Relaxed surfaces of Lu2P3N7 (P-421m)

Miller indices refer to the conventional cell with roughly a = 7.2 Å, c = 4.9 Å. A slab's termination, or an adsorbate's site, needn't be the most stable one. Unless it was free, the lattice is the bulk crystal's, which may come from another functional.

A (101) slab (12 Lu, 42 N and 18 P atoms), relaxed in r2SCAN:
72
Lattice="7.3091 0 0 0 8.8162 0 0 0 27.7255" pbc="T T F"
N 6.21 5.711 7.549
N 3.692 5.048 7.975
P 4.833 6.076 8.213
Lu 1.057 2.344 8.426
N 1.164 4.543 8.416
P 0.02 5.719 8.748
N 6.349 2.397 9.077
P 2.651 4.625 9.142
N 0.528 7.193 9.078
N 4.576 7.328 9.137
N 2.935 2.982 9.397
Lu 6.282 0.015 9.581
N 6.52 5.045 10.098
Lu 2.399 7.738 10.118
N 1.118 0.87 10.214
P 6.244 3.413 10.283
N 2.669 5.46 10.504
N 4.263 0.96 10.673
P 3.642 2.479 10.787
N 4.851 3.484 11.227
Lu 4.81 5.832 11.435
P 1.069 1.748 11.535
N 0.037 3.021 11.475
N 6.115 8.252 11.719
N 2.488 2.496 11.974
P 4.67 0.234 12.112
N 3.668 7.759 12.122
Lu 1.189 4.867 12.229
N 1.195 7.238 12.401
P 0.003 8.279 12.845
N 0.603 0.987 12.955
N 6.268 5.308 13.14
P 2.621 7.315 13.288
N 4.691 1.089 13.433
N 3.036 5.691 13.437
Lu 6.145 2.919 13.512
Lu 2.491 1.774 14.213
N 1.036 3.605 14.293
N 6.691 7.819 14.288
P 6.276 6.195 14.437
N 2.614 8.201 14.586
N 4.258 3.706 14.77
P 3.657 5.231 14.88
N 4.85 6.272 15.324
Lu 4.844 8.643 15.497
P 1.015 4.459 15.613
N 0.014 5.751 15.603
N 6.142 2.197 15.752
N 2.461 5.257 16.007
P 4.723 2.945 16.191
N 3.692 1.672 16.251
Lu 1.155 7.678 16.29
N 1.197 1.21 16.499
P 7.296 2.215 16.939
N 0.609 3.733 17.053
N 6.324 8.05 17.221
P 2.589 1.28 17.443
N 4.773 3.823 17.511
Lu 6.054 5.771 17.608
N 2.865 8.464 17.627
Lu 2.628 4.678 18.145
N 6.59 1.711 18.328
P 6.305 0.068 18.583
N 2.695 2.296 18.649
N 0.921 6.182 18.588
N 4.183 6.317 18.647
P 3.674 7.791 18.978
N 4.818 0.151 19.309
Lu 4.712 2.349 19.3
P 1.179 7.433 19.512
N 0.037 8.462 19.751
N 2.556 7.798 20.176

A (201) slab (16 Lu, 56 N and 24 P atoms), relaxed in r2SCAN:
96
Lattice="7.3091 0 0 0 12.2733 0 0 0 27.3888" pbc="T T F"
N 6.357 1.169 7.643
N 6.865 4.043 7.999
N 6.133 7.514 8.246
P 6.423 2.533 8.338
P 4.782 8.314 8.56
Lu 5.195 5.258 8.702
N 3.68 7.177 8.663
Lu 6.429 11.538 8.762
N 0.511 9.54 8.941
N 4.567 9.798 8.944
N 4.647 3.029 8.979
N 1.126 6.815 9.322
P 0.045 8.076 9.253
N 1.138 12.262 9.446
P 3.786 1.917 9.616
N 4.35 0.437 9.719
Lu 0.972 4.499 9.806
Lu 2.322 10.439 9.756
N 7.133 2.393 9.904
P 2.599 7.132 9.939
P 0.977 1.297 10.249
N 2.37 2.306 10.247
N 6.247 5.215 10.608
N 3.055 5.645 10.611
N 6.574 7.993 10.791
N 2.674 8.393 10.913
N 6.127 11.492 11.177
P 4.706 0.077 11.304
P 6.23 6.535 11.488
Lu 4.801 9.154 11.736
N 3.645 11.165 11.669
Lu 6.178 3.091 11.835
N 0.64 1.094 11.899
N 4.656 1.357 12.237
N 0.994 3.994 12.234
P 3.624 5.709 12.156
N 1.183 10.736 12.173
P 0.011 11.886 12.241
N 4.808 6.846 12.311
N 4.238 4.241 12.612
N 7.288 6.466 12.732
Lu 1.172 8.458 12.741
Lu 2.455 2.253 12.759
P 2.615 11.123 12.943
P 1.005 5.264 13.155
N 2.435 6.128 13.22
N 6.269 9.199 13.507
N 3.046 9.645 13.622
N 6.7 11.94 13.767
N 2.615 0.113 13.882
N 6.09 3.184 14.169
P 4.66 4.048 14.234
P 6.27 10.462 14.446
Lu 4.826 0.854 14.648
Lu 6.109 7.058 14.63
N 3.633 2.845 14.657
N 0.584 5.071 14.777
N 1.153 2.466 15.078
P 3.666 9.699 15.148
P 7.279 3.603 15.233
N 4.648 5.318 15.155
N 1.002 7.955 15.152
N 4.838 10.849 15.216
N 4.295 8.218 15.49
Lu 2.524 6.22 15.554
Lu 1.146 0.157 15.653
N 7.3 10.42 15.72
P 2.575 2.777 15.901
P 1.051 9.234 16.085
N 2.472 10.094 16.212
N 6.329 0.919 16.476
N 2.92 1.319 16.598
N 6.709 3.666 16.778
N 2.593 4.096 16.78
N 6.024 7.005 17.142
P 4.631 8.015 17.14
P 6.254 2.18 17.45
N 3.478 6.919 17.485
Lu 4.626 4.813 17.582
Lu 5.976 11.146 17.632
N 0.695 8.875 17.67
P 0.131 7.395 17.773
N 4.793 9.323 17.943
P 3.699 1.236 18.136
N 4.781 2.496 18.067
N 0.993 6.283 18.41
N 0.912 11.787 18.445
N 4.165 12.045 18.448
Lu 2.775 10.047 18.627
N 0.025 2.135 18.726
Lu 1.541 4.054 18.687
P 1.127 0.998 18.828
N 2.478 1.798 19.143
P 2.768 6.779 19.051
N 3.21 5.269 19.39
N 2.702 8.143 19.746

A (111) slab (12 Lu, 42 N and 18 P atoms), relaxed in r2SCAN with the first 29 atoms held:
72
Lattice="8.8162 0 0 2.7566 8.3742 0 0 0 25.8868" pbc="T T F"
P 8.132 2.694 10.924
N 8.043 1.021 10.999
N 6.514 3.134 10.999
Lu 5.686 0.925 11.132
N 6.55 7.929 11.187
P 2.532 0.462 11.7
P 7.017 6.448 11.7
N 1.92 4.579 11.818
N 3.317 1.907 12.035
N 8.635 6.741 12.035
Lu 3.748 5.902 12.418
N 8.6 3.033 12.455
N 6.135 5.817 12.838
N 4.413 8.196 12.838
P 9.861 3.945 12.96
N 6.258 1.338 13.358
P 3.303 2.39 13.605
P 9.089 6.577 13.605
Lu 8.645 1.025 13.651
Lu 6.707 3.704 13.651
N 4.349 3.64 13.802
N 10.604 7.18 13.802
N 1.789 2.874 14.015
N 9.076 4.987 14.015
P 5.375 0.7 14.491
N 3.758 1.139 14.566
N 8.043 7.4 14.566
Lu 5.686 7.304 14.7
N 3.793 5.934 14.754
N 6.444 1.473 7.394
P 7.036 0.293 8.297
P 5.508 2.404 8.297
N 8.582 0.369 8.5
N 6.063 3.85 8.5
N 4.731 6.613 8.479
N 2.452 4.964 8.833
Lu 6.366 7.796 8.939
N 4.315 1.774 9.095
N 8.821 7.732 9.095
P 3.671 5.846 9.334
N 9.072 3.375 9.896
P 0.26 0.129 10.037
Lu 2.543 3.116 10.018
P 5.99 4.393 10.037
Lu 9.541 5.629 10.018
N 1.785 0.753 10.246
N 7.06 5.647 10.246
N 4.481 4.797 10.501
N 2.928 6.943 10.501
P 4.309 4.484 15.236
P 2.576 6.878 15.236
N 7.893 2.522 15.432
N 5.882 4.832 15.607
N 3.399 8.263 15.607
Lu 9.628 3.777 16.013
N 5.782 0.994 16.055
N 3.41 3.918 16.435
N 10.574 6.201 16.435
P 7.043 1.907 16.638
Lu 3.76 1.793 16.879
Lu 8.665 7.198 16.879
P 0.57 0.585 17.144
P 6.52 4.545 17.144
N 1.561 1.823 17.203
N 8.006 5.1 17.203
N 6.466 7.869 17.231
N 7.823 0.772 17.563
N 6.209 3.002 17.563
P 5.343 7.056 17.899
Lu 3.067 5.409 17.956
N 5.373 5.48 18.123
N 3.855 7.578 18.123

A (211) slab (16 Lu, 56 N and 24 P atoms), relaxed in r2SCAN with the first 39 atoms held:
96
Lattice="8.8162 0 0 3.3031 10.9654 0 0 0 26.0678" pbc="T T F"
N 9.287 6.095 11.261
P 1.231 0.724 11.355
Lu 2.858 6.486 11.435
N 4.066 10.122 11.352
P 4.074 3.5 11.732
N 8.317 8.675 11.651
Lu 5.959 8.809 11.746
N 2.848 0.556 11.767
P 6.333 5.181 11.836
Lu 6.778 1.474 11.856
P 8.405 7.068 12.124
P 11.622 9.431 12.132
N 9.165 1.691 12.225
Lu 9.736 3.954 12.307
N 6.788 6.676 12.338
N 7.379 4.063 12.43
N 4.818 4.856 12.381
N 3.59 8.174 12.919
N 10.746 10.407 12.999
N 3.289 2.858 13.069
P 3.303 1.221 13.198
N 4.818 0.716 13.581
N 2.193 5.577 13.583
N 8.873 7.245 13.682
N 6.531 9.142 13.985
N 6.823 2.203 14.076
P 7.291 3.771 14.079
Lu 8.918 9.533 14.16
N 2.257 0.756 14.375
Lu 8.716 0.89 14.47
N 8.908 3.602 14.492
P 10.134 6.547 14.456
Lu 4.021 4.521 14.58
P 3.576 8.227 14.56
P 5.648 10.114 14.849
P 5.562 1.512 14.857
N 6.408 4.738 14.95
Lu 6.98 7 15.031
N 4.031 9.723 15.062
N 3.204 7.822 7.715
N 5.494 1.243 8.098
P 3.296 6.36 8.107
N 8.27 0.427 8.319
N 4.674 5.525 8.294
N 3.318 2.886 8.499
N 6.877 7 8.466
N 2.073 5.445 8.611
Lu 5.438 3.349 8.824
P 7.344 8.476 8.819
P 6.732 0.764 8.914
N 9.46 3.439 9.05
N 8.912 8.349 9.081
Lu 3.904 9.393 9.077
N 6.361 9.622 9.141
P 8.905 1.845 9.158
P 2.307 3.827 9.193
Lu 8.694 5.742 9.216
P 5.599 6.373 9.359
Lu 3.735 0.918 9.552
N 1.395 1.095 9.783
N 7.399 2.105 9.762
N 6.45 5.159 10.151
N 4.775 7.388 10.244
N 9.399 10.772 10.211
P 9.394 9.164 10.452
N 2.745 4.172 10.819
N 10.906 8.641 10.8
N 4.936 2.521 10.863
N 4.655 7.13 15.024
N 10.866 7.928 15.056
N 6.367 0.277 15.636
N 4.702 2.526 15.664
N 9.349 5.925 15.761
P 9.427 4.298 15.931
N 2.077 3.768 16.232
N 8.285 8.633 16.288
N 6.082 10.265 16.473
N 3.975 5.336 16.645
P 4.697 6.806 16.751
N 0.581 1.25 16.853
P 7.554 9.823 16.92
Lu 3.022 1.874 16.955
N 8.286 3.793 17.065
N 6.211 6.51 17.095
Lu 5.809 4.159 17.227
P 8.279 2.229 17.314
P 6.439 0.196 17.354
Lu 10.362 7.519 17.391
N 3.779 7.872 17.485
Lu 3.905 9.936 17.497
P 2.845 4.625 17.673
N 4.819 0.065 17.774
N 6.85 1.766 17.809
N 10.631 9.966 17.815
N 3.722 3.406 18.262
N 1.886 5.636 18.334
